Relaxed crystal structures

LiMgF3 (Im-3), relaxed in r2SCAN:
{"group": "Im-3", "cell": {"a": 7.41}, "sites": [["Li", "2a", 0, 0, 0], ["Li", "6b", 0, 0.5, 0.5], ["Mg", "8c", 0.25, 0.25, 0.25], ["F", "24g", 0, 0.1789, 0.3055]]}

Li3Be2F7 (R-3), relaxed in r2SCAN:
{"group": "R-3", "cell": {"a": 4.911, "c": 19.633}, "sites": [["Li", "3b", 0, 0, 0.5], ["Li", "6c", 0, 0, 0.2082], ["Be", "6c", 0, 0, 0.0784], ["F", "3a", 0, 0, 0], ["F", "18f", 0.2831, 0.3004, 0.1085]]}

LiInF4 (P312), relaxed in r2SCAN:
{"group": "P312", "cell": {"a": 5.25, "c": 9.62}, "sites": [["Li", "1d", "1/3", "2/3", 0.5], ["Li", "2g", 0, 0, 0.3464], ["In", "1a", 0, 0, 0], ["In", "2i", "2/3", "1/3", 0.2678], ["F", "6l", 0.3257, 0.2892, 0.1351], ["F", "6l", 0.3369, -0.0055, 0.3788]]}

Li3Be2In2F13 (P312), relaxed in r2SCAN:
{"group": "P312", "cell": {"a": 5.168, "c": 11.362}, "sites": [["Li", "1d", "1/3", "2/3", 0.5], ["Li", "2g", 0, 0, 0.3769], ["Be", "2g", 0, 0, 0.1347], ["In", "2i", "2/3", "1/3", 0.2948], ["F", "1a", 0, 0, 0], ["F", "6l", 0.3036, 0.2489, 0.185], ["F", "6l", 0.3412, -0.0067, 0.3947]]}

LiInF4 (P3), relaxed in r2SCAN:
{"group": "P3", "cell": {"a": 5.137, "c": 9.671}, "sites": [["Li", "1a", 0, 0, 0.025], ["Li", "1a", 0, 0, 0.2859], ["Li", "1b", "1/3", "2/3", 0.0535], ["In", "1a", 0, 0, 0.5804], ["In", "1c", "2/3", "1/3", 0.2932], ["In", "1c", "2/3", "1/3", 0.8357], ["F", "3d", 0.004, 0.6873, 0.1854], ["F", "3d", 0.007, 0.3383, 0.9489], ["F", "3d", 0.3157, 0.0379, 0.4273], ["F", "3d", 0.3462, 0.3234, 0.6942]]}

Li3Be2Al2F13 (P312), relaxed in r2SCAN:
{"group": "P312", "cell": {"a": 4.841, "c": 10.956}, "sites": [["Li", "1a", 0, 0, 0], ["Li", "2h", "1/3", "2/3", 0.1299], ["Be", "2h", "1/3", "2/3", 0.3607], ["Al", "2i", "2/3", "1/3", 0.2054], ["F", "1d", "1/3", "2/3", 0.5], ["F", "6l", 0.0039, 0.4095, 0.6925], ["F", "6l", 0.3489, 0.0434, 0.1144]]}

Li3Be2Ga2F13 (P3), relaxed in r2SCAN:
{"group": "P3", "cell": {"a": 4.929, "c": 11.09}, "sites": [["Li", "1b", "1/3", "2/3", 0.504], ["Li", "1a", 0, 0, 0.3558], ["Li", "1a", 0, 0, 0.613], ["Be", "1a", 0, 0, 0.1361], ["Be", "1a", 0, 0, 0.8608], ["Ga", "1c", "2/3", "1/3", 0.298], ["Ga", "1c", "2/3", "1/3", 0.7077], ["F", "1a", 0, 0, -0.0002], ["F", "3d", 0.3201, 0.2547, 0.192], ["F", "3d", -0.2596, -0.3229, 0.812], ["F", "3d", 0.3616, 0.009, 0.3906], ["F", "3d", -0.0083, -0.3671, 0.6128]]}

Li3Be2V2F13 (P312), relaxed in r2SCAN:
{"group": "P312", "cell": {"a": 4.975, "c": 11.162}, "sites": [["Li", "1a", 0, 0, 0], ["Li", "2h", "1/3", "2/3", 0.1315], ["Be", "2h", "1/3", "2/3", 0.3632], ["V", "2i", "2/3", "1/3", 0.2063], ["F", "1d", "1/3", "2/3", 0.5], ["F", "6l", 0.0211, 0.4038, 0.6895], ["F", "6l", 0.3394, 0.0301, 0.1093]]}

LiGaF4 (P3), relaxed in r2SCAN:
{"group": "P3", "cell": {"a": 4.874, "c": 9.04}, "sites": [["Li", "1a", 0, 0, 0.06], ["Li", "1a", 0, 0, 0.3412], ["Li", "1b", "1/3", "2/3", 0.1098], ["Ga", "1a", 0, 0, 0.6342], ["Ga", "1c", "2/3", "1/3", 0.3618], ["Ga", "1c", "2/3", "1/3", 0.8759], ["F", "3d", -0.0144, 0.6556, 0.2486], ["F", "3d", -0.0083, 0.3457, -0.0128], ["F", "3d", 0.3219, 0.0406, 0.4909], ["F", "3d", 0.338, 0.306, 0.743]]}

LiCrF4 (P3), relaxed in r2SCAN:
{"group": "P3", "cell": {"a": 4.881, "c": 9.105}, "sites": [["Li", "1a", 0, 0, 0.051], ["Li", "1a", 0, 0, 0.3348], ["Li", "1b", "1/3", "2/3", 0.1077], ["Cr", "1a", 0, 0, 0.6261], ["Cr", "1c", "2/3", "1/3", 0.3621], ["Cr", "1c", "2/3", "1/3", 0.8685], ["F", "3d", -0.0154, 0.6532, 0.2452], ["F", "3d", -0.0105, 0.3479, -0.0143], ["F", "3d", 0.3199, 0.0263, 0.4871], ["F", "3d", 0.331, 0.3089, 0.7409]]}

LiCrF4 (P3), relaxed in r2SCAN+U:
{"group": "P3", "cell": {"a": 4.885, "c": 9.113}, "sites": [["Li", "1a", 0, 0, 0.051], ["Li", "1a", 0, 0, 0.334], ["Li", "1b", "1/3", "2/3", 0.107], ["Cr", "1a", 0, 0, 0.6257], ["Cr", "1c", "2/3", "1/3", 0.3613], ["Cr", "1c", "2/3", "1/3", 0.8683], ["F", "3d", -0.0151, 0.6537, 0.2446], ["F", "3d", -0.0102, 0.3476, -0.0145], ["F", "3d", 0.3196, 0.026, 0.4864], ["F", "3d", 0.3312, 0.3095, 0.7404]]}
